Relaxed structures from a DFT study of Al(acac)(CH3) adsorbed on Pt(111)

They can include metastable forms and reference structures, such as a clean host or a free molecule. Learned potentials proposed many of the starting structures, and made any amorphous part.

A slab (AlC6H10O2Pt76), relaxed in rev-vdW-DF2 with the first 38 atoms held:
95
Lattice="12.1874 0 0 -6.0937 10.5546 0 0 0 25" pbc="T T F"
Pt 0 0 6
Pt 4.811 0.555 6
Pt 9.622 1.111 6
Pt 2.245 1.667 6
Pt 7.056 2.222 6
Pt -0.321 2.777 6
Pt 4.49 3.333 6
Pt 9.301 3.889 6
Pt 1.924 4.444 6
Pt 6.735 5 6
Pt -0.641 5.555 6
Pt 4.169 6.111 6
Pt -3.207 6.666 6
Pt 1.604 7.222 6
Pt 6.414 7.777 6
Pt -0.962 8.333 6
Pt 3.849 8.888 6
Pt -3.528 9.444 6
Pt 1.283 9.999 6
Pt 3.207 0.37 8.283
Pt 8.018 0.926 8.283
Pt 0.641 1.481 8.283
Pt 5.452 2.037 8.283
Pt 10.263 2.592 8.283
Pt 2.886 3.148 8.283
Pt 7.697 3.703 8.283
Pt 0.321 4.259 8.283
Pt 5.132 4.814 8.283
Pt -2.245 5.37 8.283
Pt 2.566 5.925 8.283
Pt 7.377 6.481 8.283
Pt 0 7.036 8.283
Pt 4.811 7.592 8.283
Pt -2.566 8.147 8.283
Pt 2.245 8.703 8.283
Pt -5.132 9.258 8.283
Pt -0.321 9.814 8.283
Pt 4.49 10.369 8.283
Pt 1.604 0.184 10.541
Pt 6.413 0.733 10.541
Pt 11.223 1.295 10.54
Pt 3.847 1.851 10.536
Pt 8.658 2.406 10.539
Pt 1.291 2.967 10.542
Pt 6.093 3.515 10.536
Pt -1.278 4.073 10.546
Pt 8.34 5.185 10.534
Pt -1.597 6.845 10.546
Pt -4.167 7.956 10.534
Pt 0.651 8.505 10.542
Pt 5.451 9.071 10.536
Pt -1.922 9.622 10.537
Pt 2.883 10.177 10.536
Pt 3.532 4.649 10.588
Pt 0.964 5.737 10.553
Pt 5.754 6.292 10.573
Pt 3.216 7.381 10.594
Pt 0.002 0.007 12.835
Pt 4.809 0.555 12.835
Pt 9.617 1.118 12.837
Pt 2.242 1.675 12.836
Pt 7.058 2.218 12.834
Pt -0.329 2.768 12.835
Pt 4.489 3.315 12.815
Pt 9.302 3.887 12.836
Pt 6.766 4.989 12.821
Pt -3.204 6.671 12.838
Pt 6.439 7.803 12.82
Pt -0.973 8.352 12.836
Pt 3.841 8.913 12.816
Pt -3.525 9.452 12.836
Pt 1.28 9.999 12.836
Pt 1.884 4.436 12.874
Pt -0.663 5.558 12.866
Pt 1.563 7.23 12.881
Pt 4.208 6.116 13.027
Al 1.371 5.802 15.067
C 4.429 6.096 15.24
H 5.51 6.2 15.378
H 5.83 3.827 15.689
C 3.904 4.804 15.675
C 3.667 7.259 15.685
H 5.362 8.595 15.671
O 2.654 4.594 15.78
O 2.401 7.224 15.797
H 4.416 2.745 15.973
H -0.772 4.693 16.01
H -0.945 6.463 16.019
H 3.769 9.376 15.995
C 4.84 3.741 16.155
C -0.236 5.638 16.182
C 4.384 8.482 16.159
H 4.959 3.868 17.247
H 0.088 5.664 17.237
H 4.55 8.374 17.247

A slab (AlC6H10O2Pt76), relaxed in rev-vdW-DF2 with the first 38 atoms held:
95
Lattice="12.1874 0 0 -6.0937 10.5546 0 0 0 25" pbc="T T F"
Pt 0 0 6
Pt 4.811 0.555 6
Pt 9.622 1.111 6
Pt 2.245 1.667 6
Pt 7.056 2.222 6
Pt -0.321 2.777 6
Pt 4.49 3.333 6
Pt 9.301 3.889 6
Pt 1.924 4.444 6
Pt 6.735 5 6
Pt -0.641 5.555 6
Pt 4.169 6.111 6
Pt -3.207 6.666 6
Pt 1.604 7.222 6
Pt 6.414 7.777 6
Pt -0.962 8.333 6
Pt 3.849 8.888 6
Pt -3.528 9.444 6
Pt 1.283 9.999 6
Pt 3.207 0.37 8.283
Pt 8.018 0.926 8.283
Pt 0.641 1.481 8.283
Pt 5.452 2.037 8.283
Pt 10.263 2.592 8.283
Pt 2.886 3.148 8.283
Pt 7.697 3.703 8.283
Pt 0.321 4.259 8.283
Pt 5.132 4.814 8.283
Pt -2.245 5.37 8.283
Pt 2.566 5.925 8.283
Pt 7.377 6.481 8.283
Pt 0 7.036 8.283
Pt 4.811 7.592 8.283
Pt -2.566 8.147 8.283
Pt 2.245 8.703 8.283
Pt -5.132 9.258 8.283
Pt -0.321 9.814 8.283
Pt 4.49 10.369 8.283
Pt 1.606 0.194 10.542
Pt 6.415 0.743 10.54
Pt 11.233 1.293 10.531
Pt 3.851 1.858 10.541
Pt 8.664 2.409 10.541
Pt 6.092 3.524 10.537
Pt -1.275 4.077 10.537
Pt 8.344 5.187 10.539
Pt 5.776 6.295 10.536
Pt -1.591 6.849 10.539
Pt 3.209 7.406 10.542
Pt -4.162 7.965 10.537
Pt 0.644 8.513 10.535
Pt 5.457 9.074 10.544
Pt -1.922 9.631 10.542
Pt 2.887 10.183 10.54
Pt 1.301 2.986 10.594
Pt 3.51 4.628 10.595
Pt 0.985 5.717 10.603
Pt 4.826 0.564 12.839
Pt 9.616 1.115 12.836
Pt 7.073 2.234 12.839
Pt -0.365 2.77 12.815
Pt 4.536 3.337 12.835
Pt 9.299 3.909 12.836
Pt 6.752 5.015 12.841
Pt -0.659 5.585 12.836
Pt 4.211 6.147 12.822
Pt -3.204 6.683 12.84
Pt 1.604 7.27 12.831
Pt 6.439 7.793 12.839
Pt -0.953 8.351 12.839
Pt 3.859 8.905 12.842
Pt -3.516 9.444 12.84
Pt 1.289 10.023 12.837
Pt -6.094 10.553 12.842
Pt 2.281 1.644 12.85
Pt 1.964 4.504 13.12
Al 1.114 2.825 14.795
C 2.189 4.816 15.224
H 3.074 5.465 15.262
H 1.323 5.346 15.64
H 9.27 2.491 15.827
H -4.205 9.421 15.751
O 1.826 1.572 15.913
O -0.287 3.173 15.924
H 2.482 3.979 15.902
C 1.029 0.671 16.419
C -0.93 2.169 16.444
C -0.335 0.911 16.64
C -4.433 9.911 16.718
C 9.829 2.424 16.78
H 11.244 0.107 17.047
H -3.471 10.063 17.227
H 9.726 3.4 17.275
H -5.083 9.252 17.305
H 9.39 1.628 17.393

A slab (AlC6H10O2Pt76), relaxed in rev-vdW-DF2 with the first 38 atoms held:
95
Lattice="12.1874 0 0 -6.0937 10.5546 0 0 0 25" pbc="T T F"
Pt 0 0 6
Pt 4.811 0.555 6
Pt 9.622 1.111 6
Pt 2.245 1.667 6
Pt 7.056 2.222 6
Pt -0.321 2.777 6
Pt 4.49 3.333 6
Pt 9.301 3.889 6
Pt 1.924 4.444 6
Pt 6.735 5 6
Pt -0.641 5.555 6
Pt 4.169 6.111 6
Pt -3.207 6.666 6
Pt 1.604 7.222 6
Pt 6.414 7.777 6
Pt -0.962 8.333 6
Pt 3.849 8.888 6
Pt -3.528 9.444 6
Pt 1.283 9.999 6
Pt 3.207 0.37 8.283
Pt 8.018 0.926 8.283
Pt 0.641 1.481 8.283
Pt 5.452 2.037 8.283
Pt 10.263 2.592 8.283
Pt 2.886 3.148 8.283
Pt 7.697 3.703 8.283
Pt 0.321 4.259 8.283
Pt 5.132 4.814 8.283
Pt -2.245 5.37 8.283
Pt 2.566 5.925 8.283
Pt 7.377 6.481 8.283
Pt 0 7.036 8.283
Pt 4.811 7.592 8.283
Pt -2.566 8.147 8.283
Pt 2.245 8.703 8.283
Pt -5.132 9.258 8.283
Pt -0.321 9.814 8.283
Pt 4.49 10.369 8.283
Pt 1.613 0.178 10.534
Pt 6.421 0.744 10.539
Pt 11.231 1.292 10.539
Pt 3.851 1.851 10.533
Pt 8.666 2.411 10.547
Pt 1.282 2.963 10.54
Pt 6.1 3.52 10.544
Pt -1.283 4.073 10.537
Pt 3.531 4.632 10.54
Pt 8.352 5.184 10.544
Pt 0.961 5.741 10.535
Pt 5.782 6.294 10.543
Pt 3.211 7.41 10.531
Pt 5.464 9.068 10.542
Pt 2.891 10.182 10.537
Pt -1.598 6.869 10.59
Pt -4.158 7.948 10.553
Pt 0.62 8.519 10.58
Pt -1.906 9.612 10.581
Pt 0.005 0.014 12.837
Pt 4.824 0.602 12.821
Pt 9.64 1.125 12.838
Pt 2.255 1.68 12.83
Pt 7.071 2.238 12.844
Pt -0.31 2.779 12.838
Pt 4.497 3.355 12.837
Pt 1.939 4.45 12.835
Pt 6.738 5.005 12.839
Pt -0.62 5.54 12.812
Pt 4.187 6.121 12.836
Pt 1.639 7.229 12.809
Pt 6.419 7.793 12.846
Pt 3.862 8.902 12.837
Pt -3.541 9.464 12.819
Pt 1.311 10.031 12.83
Pt 9.309 3.893 12.856
Pt -3.22 6.653 12.901
Pt -0.954 8.366 13.033
Al -3.118 6.332 15.3
C -0.927 8.509 15.277
H -0.159 9.279 15.402
H 4.302 0.483 15.601
H 1.603 7.667 15.64
C -0.502 7.18 15.681
C -2.253 8.932 15.711
H 1.218 5.915 15.82
O -1.328 6.215 15.826
H 2.575 0.092 15.926
O -3.202 8.103 15.907
H 6.892 5.265 16.125
C 0.915 6.937 16.085
C -2.479 10.352 16.117
H 8.219 4.089 16.176
C 7.958 5.141 16.37
H 0.967 7.032 17.186
H -2.294 10.424 17.204
H 8.094 5.341 17.445

A slab (AlC6H10O2Pt76), relaxed in rev-vdW-DF2 with the first 38 atoms held:
95
Lattice="12.1874 0 0 -6.0937 10.5546 0 0 0 25" pbc="T T F"
Pt 0 0 6
Pt 4.811 0.555 6
Pt 9.622 1.111 6
Pt 2.245 1.667 6
Pt 7.056 2.222 6
Pt -0.321 2.777 6
Pt 4.49 3.333 6
Pt 9.301 3.889 6
Pt 1.924 4.444 6
Pt 6.735 5 6
Pt -0.641 5.555 6
Pt 4.169 6.111 6
Pt -3.207 6.666 6
Pt 1.604 7.222 6
Pt 6.414 7.777 6
Pt -0.962 8.333 6
Pt 3.849 8.888 6
Pt -3.528 9.444 6
Pt 1.283 9.999 6
Pt 3.207 0.37 8.283
Pt 8.018 0.926 8.283
Pt 0.641 1.481 8.283
Pt 5.452 2.037 8.283
Pt 10.263 2.592 8.283
Pt 2.886 3.148 8.283
Pt 7.697 3.703 8.283
Pt 0.321 4.259 8.283
Pt 5.132 4.814 8.283
Pt -2.245 5.37 8.283
Pt 2.566 5.925 8.283
Pt 7.377 6.481 8.283
Pt 0 7.036 8.283
Pt 4.811 7.592 8.283
Pt -2.566 8.147 8.283
Pt 2.245 8.703 8.283
Pt -5.132 9.258 8.283
Pt -0.321 9.814 8.283
Pt 4.49 10.369 8.283
Pt 6.418 0.739 10.536
Pt 8.669 2.402 10.544
Pt 6.1 3.508 10.534
Pt -1.268 4.067 10.546
Pt 3.528 4.625 10.535
Pt 8.348 5.175 10.539
Pt 0.962 5.736 10.536
Pt 5.779 6.287 10.539
Pt -1.598 6.841 10.545
Pt 3.21 7.404 10.541
Pt -4.165 7.957 10.535
Pt 0.646 8.517 10.541
Pt 5.462 9.072 10.534
Pt -1.917 9.622 10.538
Pt 2.897 10.185 10.544
Pt 1.619 0.201 10.578
Pt 11.234 1.305 10.552
Pt 3.828 1.844 10.58
Pt 1.292 2.94 10.594
Pt 4.847 0.541 12.83
Pt 9.63 1.108 12.848
Pt 7.073 2.219 12.841
Pt 4.525 3.345 12.808
Pt 9.302 3.896 12.839
Pt 1.938 4.473 12.81
Pt 6.753 5.002 12.836
Pt 4.186 6.117 12.835
Pt -3.195 6.658 12.839
Pt 1.615 7.23 12.838
Pt 6.424 7.772 12.833
Pt -0.945 8.326 12.84
Pt 3.856 8.886 12.836
Pt -3.503 9.412 12.818
Pt 1.301 9.998 12.837
Pt 6.089 10.537 12.813
Pt -0.341 2.791 12.91
Pt -0.632 5.561 12.852
Pt 2.262 1.652 13.035
C 2.352 1.546 15.28
Al -0.364 3.012 15.319
H 3.308 1.025 15.4
H 4.54 3.072 15.628
H -3.845 9.431 15.599
C 1.202 0.762 15.711
C 2.384 2.939 15.69
O 1.32 3.627 15.85
H 3.675 4.64 15.827
O 0.055 1.286 15.906
H 6.571 9.311 15.897
C 3.677 3.573 16.087
C -4.706 9.888 16.107
H 9.435 3.368 16.164
H -1.856 4.899 16.18
C -1.776 3.821 16.391
H 3.765 3.491 17.186
H -4.526 9.862 17.197
H -1.574 3.691 17.467

A slab (AlC6H10O2Pt76), relaxed in rev-vdW-DF2 with the first 38 atoms held:
95
Lattice="12.1874 0 0 -6.0937 10.5546 0 0 0 25" pbc="T T F"
Pt 0 0 6
Pt 4.811 0.555 6
Pt 9.622 1.111 6
Pt 2.245 1.667 6
Pt 7.056 2.222 6
Pt -0.321 2.777 6
Pt 4.49 3.333 6
Pt 9.301 3.889 6
Pt 1.924 4.444 6
Pt 6.735 5 6
Pt -0.641 5.555 6
Pt 4.169 6.111 6
Pt -3.207 6.666 6
Pt 1.604 7.222 6
Pt 6.414 7.777 6
Pt -0.962 8.333 6
Pt 3.849 8.888 6
Pt -3.528 9.444 6
Pt 1.283 9.999 6
Pt 3.207 0.37 8.283
Pt 8.018 0.926 8.283
Pt 0.641 1.481 8.283
Pt 5.452 2.037 8.283
Pt 10.263 2.592 8.283
Pt 2.886 3.148 8.283
Pt 7.697 3.703 8.283
Pt 0.321 4.259 8.283
Pt 5.132 4.814 8.283
Pt -2.245 5.37 8.283
Pt 2.566 5.925 8.283
Pt 7.377 6.481 8.283
Pt 0 7.036 8.283
Pt 4.811 7.592 8.283
Pt -2.566 8.147 8.283
Pt 2.245 8.703 8.283
Pt -5.132 9.258 8.283
Pt -0.321 9.814 8.283
Pt 4.49 10.369 8.283
Pt 1.603 0.185 10.539
Pt 6.416 0.738 10.54
Pt 3.846 1.852 10.535
Pt 8.667 2.406 10.536
Pt 6.099 3.518 10.54
Pt 3.531 4.632 10.525
Pt 8.343 5.183 10.534
Pt 5.778 6.3 10.538
Pt 3.209 7.41 10.537
Pt -4.159 7.958 10.534
Pt 0.643 8.517 10.538
Pt 5.456 9.086 10.539
Pt -1.923 9.619 10.534
Pt 2.896 10.193 10.54
Pt 11.239 1.332 10.584
Pt 1.267 2.964 10.56
Pt -1.271 4.072 10.596
Pt 0.947 5.739 10.567
Pt -1.581 6.812 10.602
Pt 0.006 0.018 12.84
Pt 4.817 0.568 12.832
Pt 9.624 1.119 12.841
Pt 2.259 1.668 12.823
Pt 7.051 2.221 12.832
Pt 4.506 3.34 12.83
Pt 1.983 4.452 12.793
Pt 6.726 5.024 12.838
Pt 4.184 6.13 12.833
Pt -3.229 6.689 12.829
Pt 1.618 7.242 12.826
Pt 6.413 7.799 12.835
Pt -0.959 8.359 12.826
Pt 3.86 8.906 12.834
Pt -3.523 9.455 12.833
Pt 1.288 10.005 12.837
Pt 9.251 3.894 12.851
Pt -0.305 2.788 13.036
Pt -0.638 5.542 13.024
C -0.254 4.844 15.052
C -0.395 3.345 15.202
H 0.778 5.177 15.22
Al 9.077 3.745 15.295
H 1.748 2.994 15.451
O -1.564 2.867 15.633
C -1.24 5.743 15.626
H 0.156 7.395 15.747
H 0.701 1.572 15.765
O -2.456 5.396 15.845
C 0.787 2.662 15.868
H -1.583 7.842 15.857
H 7.156 2.202 16.012
C -0.827 7.091 16.128
H 6.678 3.905 16.164
C 7.509 3.199 16.315
H 0.756 2.912 16.944
H -0.791 7.041 17.231
H 7.748 3.169 17.391
